Relaxed structures: I4/mmm In(101) on Pbcm PbO(100)

6 cells of In(101) on 2 of PbO(100), with [10-1] along [010]; the film is strained by −4.5% and −4.8% in the plane and +7.0% along its normal. The learned potential PET-MAD placed the film on the substrate, for up to three pairs of terminations. DFT then relaxed up to 6 Å on each side of the interface, with the rest of the substrate held and the rest of the film rigid, and the same atoms of each slab alone.

The interface (In30O32Pb32), relaxed in r2SCAN+rVV10:
94
Lattice="0 5.5022 0 -9.448 0 0 0 0 50.4" pbc="T T F"
Pb -5.893 2.788 7.541
Pb -1.169 2.788 7.541
Pb -8.255 5.42 7.539
Pb -3.531 5.42 7.539
O -8.254 3.232 8.104
O -3.53 3.232 8.104
O -5.893 4.978 8.103
O -1.169 4.978 8.103
O -8.256 0.485 9.694
O -3.532 0.485 9.694
O -5.891 2.225 9.697
O -1.167 2.225 9.697
Pb -5.891 0.038 10.258
Pb -1.167 0.038 10.258
Pb -8.252 2.67 10.262
Pb -3.528 2.67 10.262
Pb -5.905 2.809 13.47
Pb -1.181 2.809 13.47
Pb -8.267 5.444 13.47
Pb -3.543 5.444 13.47
O -8.267 3.254 14.04
O -3.543 3.254 14.04
O -5.905 4.999 14.04
O -1.181 4.999 14.04
O -8.267 0.503 15.632
O -3.543 0.503 15.632
O -5.905 2.248 15.632
O -1.181 2.248 15.632
Pb -5.905 0.058 16.202
Pb -1.181 0.058 16.202
Pb -8.267 2.693 16.202
Pb -3.543 2.693 16.202
Pb -5.905 2.809 19.385
Pb -1.181 2.809 19.385
Pb -8.267 5.444 19.385
Pb -3.543 5.444 19.385
O -8.267 3.254 19.955
O -3.543 3.254 19.955
O -5.905 4.999 19.955
O -1.181 4.999 19.955
O -8.267 0.503 21.547
O -3.543 0.503 21.547
O -5.905 2.248 21.547
O -1.181 2.248 21.547
Pb -5.905 0.058 22.117
Pb -1.181 0.058 22.117
Pb -8.267 2.693 22.117
Pb -3.543 2.693 22.117
Pb -8.275 0.058 25.305
Pb -3.547 0.061 25.308
Pb -5.909 2.924 25.304
Pb -1.19 2.924 25.308
O -8.271 3.381 25.866
O -3.547 3.381 25.863
O -5.908 5.107 25.867
O -1.185 5.108 25.866
O -8.27 0.625 27.46
O -3.549 0.626 27.468
O -5.912 2.362 27.462
O -1.184 2.365 27.47
Pb -5.914 0.177 28.023
Pb -1.187 0.174 28.028
Pb -8.273 2.81 28.021
Pb -3.553 2.818 28.028
In -3.241 0.066 31.41
In -1.654 2.815 31.431
In -6.386 0.062 31.504
In -0.077 0.065 31.49
In -7.96 2.817 31.511
In -4.82 2.816 31.481
In -7.989 1.057 34.445
In -4.832 1.065 34.394
In -1.693 1.073 34.355
In -3.26 3.823 34.377
In -0.119 3.811 34.428
In -6.409 3.805 34.462
In -6.388 1.711 37.362
In -3.238 1.711 37.362
In -0.089 1.711 37.362
In -7.962 4.463 37.362
In -4.813 4.463 37.362
In -1.664 4.463 37.362
In -7.962 2.646 40.209
In -4.812 2.646 40.209
In -1.663 2.646 40.209
In -6.387 5.397 40.209
In -3.238 5.397 40.209
In -0.088 5.397 40.209
In -7.962 0.836 43.048
In -4.813 0.836 43.048
In -1.663 0.836 43.048
In -6.387 3.587 43.048
In -3.238 3.587 43.048
In -0.089 3.587 43.048

The strained slab of I4/mmm In(101) alone (In30), relaxed in r2SCAN+rVV10:
30
Lattice="0 5.5022 0 -9.448 0 0 0 0 25.6" pbc="T T F"
In -6.452 0.08 6.945
In -3.303 0.08 6.945
In -0.153 0.08 6.945
In -8.027 2.831 6.945
In -4.877 2.831 6.945
In -1.728 2.831 6.945
In -8.035 1.111 9.862
In -4.886 1.111 9.862
In -1.736 1.111 9.862
In -6.46 3.862 9.862
In -3.311 3.862 9.862
In -0.162 3.862 9.862
In -6.463 1.958 12.799
In -3.313 1.958 12.799
In -0.164 1.958 12.799
In -8.037 4.71 12.799
In -4.888 4.71 12.799
In -1.739 4.71 12.799
In -6.462 0.142 15.646
In -3.313 0.142 15.646
In -0.164 0.142 15.646
In -8.037 2.893 15.646
In -4.888 2.893 15.646
In -1.738 2.893 15.646
In -8.037 1.083 18.485
In -4.888 1.083 18.485
In -1.739 1.083 18.485
In -6.463 3.834 18.485
In -3.313 3.834 18.485
In -0.164 3.834 18.485
